Relaxed structures: Pm-3m PrMg(110) on Pbam Y4C5(010)

6 cells of PrMg(110) on 5 of Y4C5(010), with [1-11] along [100]; the film is strained by −3.0% and −4.4% in the plane and +2.5% along its normal. The learned potential PET-MAD placed the film on the substrate, for up to three pairs of terminations. DFT then relaxed up to 6 Å on each side of the interface, with the rest of the substrate held and the rest of the film rigid, and the same atoms of each slab alone.

The interface (50 C, 30 Mg, 30 Pr and 40 Y atoms), relaxed in r2SCAN+rVV10:
150
Lattice="0 6.5671 0 -18.3065 0 0 0 0 38.4" pbc="T T F"
Y -16.48 5.007 7.254
Y -12.819 5.007 7.254
Y -9.158 5.007 7.254
Y -5.496 5.007 7.254
Y -1.835 5.007 7.254
C -14.648 6.491 7.753
C -10.987 6.491 7.753
C -7.325 6.491 7.753
C -3.664 6.491 7.753
C -0.003 6.491 7.753
Y -16.476 1.578 8.14
Y -12.815 1.578 8.14
Y -9.153 1.578 8.14
Y -5.492 1.578 8.14
Y -1.831 1.578 8.14
C -16.477 4.011 9.454
C -12.815 4.011 9.454
C -9.154 4.011 9.454
C -5.493 4.011 9.454
C -1.832 4.011 9.454
Y -14.644 5.858 10.074
Y -10.983 5.858 10.074
Y -7.322 5.858 10.074
Y -3.66 5.858 10.074
Y 0.001 5.858 10.074
C -16.475 0.958 10.418
C -12.814 0.958 10.418
C -9.153 0.958 10.418
C -5.491 0.958 10.418
C -1.83 0.958 10.418
C -16.478 4.195 10.781
C -12.816 4.195 10.781
C -9.155 4.195 10.781
C -5.494 4.195 10.781
C -1.833 4.195 10.781
Y -14.645 2.576 11.241
Y -10.984 2.576 11.241
Y -7.322 2.576 11.241
Y -3.661 2.576 11.241
Y 0 2.576 11.241
C -16.478 0.661 11.719
C -12.817 0.661 11.719
C -9.156 0.661 11.719
C -5.494 0.661 11.719
C -1.833 0.661 11.719
Y -16.482 4.86 13.089
Y -12.807 4.867 13.121
Y -9.154 4.862 13.089
Y -5.492 4.869 13.118
Y -1.837 4.853 13.112
C -14.64 3.268 13.587
C -10.988 3.268 13.6
C -7.317 3.264 13.587
C -3.658 3.251 13.594
C -0.013 3.271 13.582
Y -16.479 1.643 14.036
Y -1.843 1.619 14.057
Y -12.798 1.656 14.098
Y -9.162 1.657 14.057
Y -5.483 1.659 14.09
C -9.156 5.928 15.421
C -12.808 5.786 15.537
C -5.467 5.787 15.525
C -16.491 6.025 15.45
C -1.863 5.854 15.558
Y -14.639 3.895 15.955
Y -10.989 3.909 16.026
Y -7.291 3.891 15.981
Y -3.67 3.877 15.982
Y -0.035 3.855 15.952
C -1.829 2.204 16.342
C -16.493 2.3 16.293
C -9.154 2.269 16.338
C -12.805 2.251 16.428
C -5.487 2.26 16.416
C -16.503 5.43 16.637
C -9.129 5.536 16.678
C -5.481 5.513 16.841
C -1.829 5.45 16.844
C -12.899 5.551 16.85
Y -7.284 0.627 16.871
Y -14.701 0.647 16.963
Y -0.015 0.578 16.974
Y -10.996 0.607 17.125
Y -3.654 0.607 17.054
C -16.538 2.366 17.625
C -1.799 2.372 17.673
C -9.216 2.476 17.661
C -5.629 2.503 17.747
C -12.68 2.621 17.718
Mg -8.71 5.096 18.746
Mg -16.65 4.833 18.769
Pr -1.776 4.474 19.158
Pr -13.339 4.92 19.228
Pr -5.43 5.037 19.269
Mg -1.654 1.174 19.649
Mg -13.531 1.588 19.746
Pr -7.66 1.89 19.703
Pr -10.807 3.004 19.747
Mg -4.511 1.966 19.769
Pr -16.709 1.629 19.925
Mg -10.74 6.477 20.321
Pr -18.221 5.54 22.186
Mg -6.218 0.041 22.414
Mg -3.012 4.172 22.39
Pr -8.981 5.011 22.397
Mg -15.064 6.517 22.387
Pr -3.158 0.883 22.497
Mg -0.251 2.322 22.507
Pr -15.234 3.292 22.543
Mg -12.186 4.599 22.506
Mg -9.162 1.742 22.593
Pr -6.136 3.274 22.631
Pr -12.246 1.266 22.747
Pr -16.781 1.081 25.327
Pr -7.628 1.081 25.327
Mg -13.73 2.175 25.327
Mg -4.577 2.175 25.327
Pr -10.679 3.269 25.327
Pr -1.525 3.269 25.327
Mg -16.781 4.364 25.327
Mg -7.628 4.364 25.327
Pr -13.73 5.458 25.327
Pr -4.577 5.458 25.327
Mg -10.679 6.553 25.327
Mg -1.525 6.553 25.327
Pr -12.196 1.089 28.11
Pr -3.043 1.089 28.11
Pr -15.247 3.278 28.11
Pr -6.094 3.278 28.11
Pr -18.298 5.467 28.11
Pr -9.145 5.467 28.11
Mg -18.301 2.18 28.367
Mg -9.147 2.18 28.367
Mg -12.198 4.369 28.367
Mg -3.045 4.369 28.367
Mg -15.249 6.558 28.367
Mg -6.096 6.558 28.367
Mg -10.662 0.008 30.819
Mg -1.509 0.008 30.819
Mg -13.713 2.197 30.819
Mg -4.56 2.197 30.819
Mg -16.764 4.386 30.819
Mg -7.611 4.386 30.819
Pr -16.765 1.101 31.163
Pr -7.612 1.101 31.163
Pr -10.663 3.29 31.163
Pr -1.51 3.29 31.163
Pr -13.714 5.479 31.163
Pr -4.561 5.479 31.163

The strained slab of Pm-3m PrMg(110) alone (30 Mg and 30 Pr atoms), relaxed in r2SCAN+rVV10:
60
Lattice="0 6.5671 0 -18.3065 0 0 0 0 25.6" pbc="T T F"
Pr -7.722 1.057 7.031
Pr -1.619 3.243 7.031
Pr -13.823 5.428 7.033
Pr -16.917 0.982 7.072
Pr -10.816 3.182 7.073
Pr -4.713 5.367 7.072
Mg -13.887 2.141 7.349
Mg -7.786 4.337 7.349
Mg -1.685 6.524 7.348
Mg -4.651 2.083 7.352
Mg -16.855 4.266 7.351
Mg -10.755 6.466 7.352
Mg -9.222 2.087 9.837
Mg -0.159 2.149 9.834
Mg -12.364 4.339 9.838
Mg -3.119 4.275 9.837
Mg -15.323 6.463 9.839
Mg -6.262 6.529 9.834
Pr -3.186 0.995 10.116
Pr -12.297 1.054 10.095
Pr -15.391 3.183 10.116
Pr -6.194 3.243 10.093
Pr -9.289 5.374 10.116
Pr -0.092 5.431 10.093
Pr -16.897 1.022 12.79
Pr -7.744 1.022 12.79
Mg -13.846 2.116 12.79
Mg -4.692 2.116 12.79
Pr -10.795 3.211 12.79
Pr -1.641 3.211 12.79
Mg -16.897 4.305 12.79
Mg -7.744 4.305 12.79
Pr -13.846 5.4 12.79
Pr -4.692 5.4 12.79
Mg -10.795 6.494 12.79
Mg -1.641 6.494 12.79
Pr -12.312 1.03 15.572
Pr -3.159 1.03 15.572
Pr -15.363 3.219 15.572
Pr -6.21 3.219 15.572
Pr -9.261 5.408 15.572
Pr -0.108 5.408 15.572
Mg -9.263 2.121 15.829
Mg -0.11 2.121 15.829
Mg -12.314 4.31 15.829
Mg -3.161 4.31 15.829
Mg -15.366 6.499 15.829
Mg -6.212 6.499 15.829
Mg -13.829 2.138 18.281
Mg -4.676 2.138 18.281
Mg -16.88 4.327 18.281
Mg -7.727 4.327 18.281
Mg -10.778 6.516 18.281
Mg -1.625 6.516 18.281
Pr -16.881 1.042 18.625
Pr -7.728 1.042 18.625
Pr -10.779 3.231 18.625
Pr -1.626 3.231 18.625
Pr -13.83 5.42 18.625
Pr -4.677 5.42 18.625

The interface (50 C, 30 Mg, 30 Pr and 40 Y atoms), relaxed in r2SCAN+rVV10:
150
Lattice="0 6.5671 0 -18.3065 0 0 0 0 38.4" pbc="T T F"
C -16.479 4.335 6.947
C -12.817 4.335 6.947
C -9.156 4.335 6.947
C -5.495 4.335 6.947
C -1.833 4.335 6.947
Y -14.65 5.945 7.384
Y -10.989 5.945 7.384
Y -7.328 5.945 7.384
Y -3.667 5.945 7.384
Y -0.005 5.945 7.384
C -16.479 0.984 7.828
C -12.818 0.984 7.828
C -9.156 0.984 7.828
C -5.495 0.984 7.828
C -1.834 0.984 7.828
C -16.482 4.34 8.242
C -12.821 4.34 8.242
C -9.159 4.34 8.242
C -5.498 4.34 8.242
C -1.837 4.34 8.242
Y -14.648 2.66 8.579
Y -10.987 2.66 8.579
Y -7.326 2.66 8.579
Y -3.664 2.66 8.579
Y -0.003 2.66 8.579
C -16.479 0.64 9.106
C -12.817 0.64 9.106
C -9.156 0.64 9.106
C -5.495 0.64 9.106
C -1.833 0.64 9.106
Y -16.479 4.907 10.549
Y -12.817 4.907 10.549
Y -9.156 4.907 10.549
Y -5.494 4.907 10.549
Y -1.833 4.907 10.549
C -14.648 3.276 10.982
C -10.987 3.276 10.982
C -7.325 3.276 10.982
C -3.664 3.276 10.982
C -0.003 3.276 10.982
Y -16.476 1.682 11.509
Y -12.814 1.682 11.509
Y -9.153 1.682 11.509
Y -5.492 1.682 11.509
Y -1.83 1.682 11.509
C -9.158 5.855 12.9
C -5.5 5.869 12.923
C -1.82 5.874 12.886
C -16.482 6.051 12.912
C -12.814 6.072 12.902
Y -14.652 3.919 13.357
Y -10.966 3.946 13.355
Y -7.328 3.992 13.366
Y -3.662 4.001 13.366
Y -0.011 3.961 13.359
C -12.821 2.35 13.821
C -9.154 2.334 13.789
C -16.467 2.355 13.807
C -5.499 2.381 13.824
C -1.827 2.359 13.776
C -12.807 5.541 14.125
C -16.492 5.557 14.152
C -9.142 5.643 14.214
C -5.494 5.671 14.24
C -1.832 5.662 14.197
Y -14.652 0.623 14.561
Y -18.29 0.693 14.574
Y -10.999 0.661 14.589
Y -7.322 0.714 14.609
Y -3.66 0.73 14.576
C -16.453 2.421 15.143
C -9.168 2.688 15.072
C -5.492 2.699 15.113
C -1.823 2.716 15.059
C -12.833 2.385 15.156
Y -12.787 4.788 16.379
Y -16.554 4.859 16.423
Y -9.11 4.97 16.48
Y -1.857 5.052 16.482
Y -5.478 5.097 16.558
C -3.627 0.18 16.886
C -7.356 0.131 17.029
C -10.956 6.514 16.988
C 0 0.038 17.053
C -14.655 6.285 17.081
Y -9.237 1.632 17.294
Y -1.729 1.716 17.282
Y -12.903 1.384 17.374
Y -16.389 1.484 17.362
Y -5.483 1.706 17.428
Mg -3.374 6.242 19.022
Mg -11.117 5.763 19.15
Pr -14.509 5.159 19.427
Pr -18.263 6.25 19.625
Pr -7.85 6.269 19.591
Mg -8.231 2.99 20.024
Mg -17.382 3.123 20.003
Mg -14.612 1.789 20.204
Pr -11.405 2.516 20.227
Pr -2.298 2.97 20.284
Pr -5.344 4.192 20.421
Mg -5.252 1.13 20.664
Mg -15.873 5.6 22.624
Pr -12.795 0.24 22.671
Pr -9.929 4.62 22.688
Mg -9.649 1.29 22.751
Mg -0.798 1.281 22.841
Mg -13.116 3.54 22.808
Pr -3.581 6.183 22.764
Pr -16.068 2.276 22.944
Mg -6.842 5.93 22.877
Pr -6.835 2.597 23.039
Pr -0.631 4.567 22.961
Mg -3.733 2.926 23.065
Pr -17.452 0.205 25.677
Pr -8.299 0.205 25.677
Mg -14.401 1.3 25.677
Mg -5.247 1.3 25.677
Pr -11.35 2.395 25.677
Pr -2.196 2.395 25.677
Mg -17.452 3.489 25.677
Mg -8.299 3.489 25.677
Pr -14.401 4.584 25.677
Pr -5.247 4.584 25.677
Mg -11.35 5.678 25.677
Mg -2.196 5.678 25.677
Pr -12.867 0.214 28.46
Pr -3.714 0.214 28.46
Pr -15.918 2.403 28.46
Pr -6.765 2.403 28.46
Pr -9.816 4.592 28.46
Pr -0.663 4.592 28.46
Mg -9.818 1.305 28.717
Mg -0.665 1.305 28.717
Mg -12.869 3.494 28.717
Mg -3.716 3.494 28.717
Mg -15.92 5.683 28.717
Mg -6.767 5.683 28.717
Mg -14.384 1.322 31.169
Mg -5.231 1.322 31.169
Mg -17.435 3.511 31.169
Mg -8.282 3.511 31.169
Mg -11.333 5.7 31.169
Mg -2.18 5.7 31.169
Pr -17.436 0.226 31.512
Pr -8.283 0.226 31.512
Pr -11.334 2.415 31.512
Pr -2.181 2.415 31.512
Pr -14.385 4.604 31.512
Pr -5.232 4.604 31.512
